Relaxed crystal structures

LaYAl2O6 (R32), relaxed in r2SCAN:
{"group": "R32", "cell": {"a": 5.32, "c": 12.908}, "sites": [["La", "3a", 0, 0, 0], ["Y", "3b", 0, 0, 0.5], ["Al", "6c", 0, 0, 0.2503], ["O", "9d", 0.5466, 0, 0], ["O", "9e", 0.4312, 0, 0.5]]}

LaYAl2O6 (Imm2), relaxed in r2SCAN:
{"group": "Imm2", "cell": {"a": 5.301, "b": 7.486, "c": 5.321}, "sites": [["La", "2a", 0, 0, 0.5], ["Y", "2b", 0, 0.5, 0.4847], ["Al", "4d", 0, 0.2496, -0.0015], ["O", "2a", 0, 0, 0.056], ["O", "2b", 0, 0.5, 0.9161], ["O", "8e", 0.2412, 0.2879, 0.2587]]}

YPaZr2O8 (I-4), relaxed in r2SCAN:
{"group": "I-4", "cell": {"a": 5.247, "c": 10.655}, "sites": [["Y", "2a", 0, 0, 0], ["Pa", "2c", 0, 0.5, 0.25], ["Zr", "2b", 0, 0, 0.5], ["Zr", "2d", 0, 0.5, 0.75], ["O", "8g", 0.2527, 0.2235, 0.1475], ["O", "8g", 0.7456, 0.2843, 0.1067]]}

Ce2YPaO8 (I-4m2), relaxed in r2SCAN:
{"group": "I-4m2", "cell": {"a": 5.402, "c": 10.801}, "sites": [["Y", "2a", 0, 0, 0], ["Pa", "2c", 0, 0.5, 0.25], ["Ce", "2b", 0, 0, 0.5], ["Ce", "2d", 0, 0.5, 0.75], ["O", "16j", 0.2464, 0.2556, 0.1276]]}

YZr3C2O2 (R-3m), relaxed in r2SCAN:
{"group": "R-3m", "cell": {"a": 3.329, "c": 32.653}, "sites": [["Y", "3a", 0, 0, 0], ["Zr", "3b", 0, 0, 0.5], ["Zr", "6c", 0, 0, 0.246], ["C", "6c", 0, 0, 0.1235], ["O", "6c", 0, 0, 0.3763]]}

YScPa2O8 (P4/mmm), relaxed in r2SCAN:
{"group": "P4/mmm", "cell": {"a": 5.309, "c": 5.268}, "sites": [["Y", "1a", 0, 0, 0], ["Sc", "1c", 0.5, 0.5, 0], ["Pa", "2e", 0, 0.5, 0.5], ["O", "8r", 0.2546, 0.2546, 0.2538]]}

YScPa2O8 (P-42m), relaxed in r2SCAN:
{"group": "P-42m", "cell": {"a": 5.322, "c": 5.294}, "sites": [["Y", "1a", 0, 0, 0], ["Sc", "1d", 0.5, 0.5, 0], ["Pa", "2f", 0.5, 0, 0.5], ["O", "4n", 0.232, 0.232, 0.2752], ["O", "4n", 0.2737, 0.2737, 0.7629]]}

CeYPaO6 (Imm2), relaxed in r2SCAN:
{"group": "Imm2", "cell": {"a": 3.833, "b": 5.392, "c": 11.375}, "sites": [["Y", "2a", 0, 0, 0], ["Ce", "2a", 0, 0, 0.3362], ["Pa", "2a", 0, 0, 0.6653], ["O", "4d", 0, 0.2595, 0.1679], ["O", "4d", 0, 0.2433, 0.5048], ["O", "4d", 0, 0.247, 0.8288]]}

YZrSiO4(PO4) (I-4m2), relaxed in r2SCAN:
{"group": "I-4m2", "cell": {"a": 6.741, "c": 6.006}, "sites": [["Y", "2a", 0, 0, 0], ["Si", "2b", 0, 0, 0.5], ["Zr", "2c", 0, 0.5, 0.25], ["P", "2d", 0, 0.5, 0.75], ["O", "8i", 0, 0.1903, 0.3302], ["O", "8i", 0, 0.3268, 0.9153]]}

CeYPaO6 (Cmmm), relaxed in r2SCAN:
{"group": "Cmmm", "cell": {"a": 5.387, "b": 16.16, "c": 5.391}, "sites": [["Ce", "2a", 0, 0, 0], ["Ce", "2c", 0.5, 0, 0.5], ["Y", "4i", 0, 0.3326, 0], ["Pa", "4j", 0, 0.1672, 0.5], ["O", "16r", 0.2446, 0.0848, 0.2551], ["O", "8m", 0.25, 0.25, 0.2602]]}

CeYPaO6 (P3m1), relaxed in r2SCAN:
{"group": "P3m1", "cell": {"a": 3.858, "c": 9.198}, "sites": [["Pa", "1a", 0, 0, 0], ["Y", "1c", "2/3", "1/3", 0.3319], ["Ce", "1b", "1/3", "2/3", 0.6545], ["O", "1a", 0, 0, 0.2302], ["O", "1a", 0, 0, 0.7581], ["O", "1c", "2/3", "1/3", 0.0674], ["O", "1c", "2/3", "1/3", 0.5856], ["O", "1b", "1/3", "2/3", 0.4149], ["O", "1b", "1/3", "2/3", 0.9241]]}
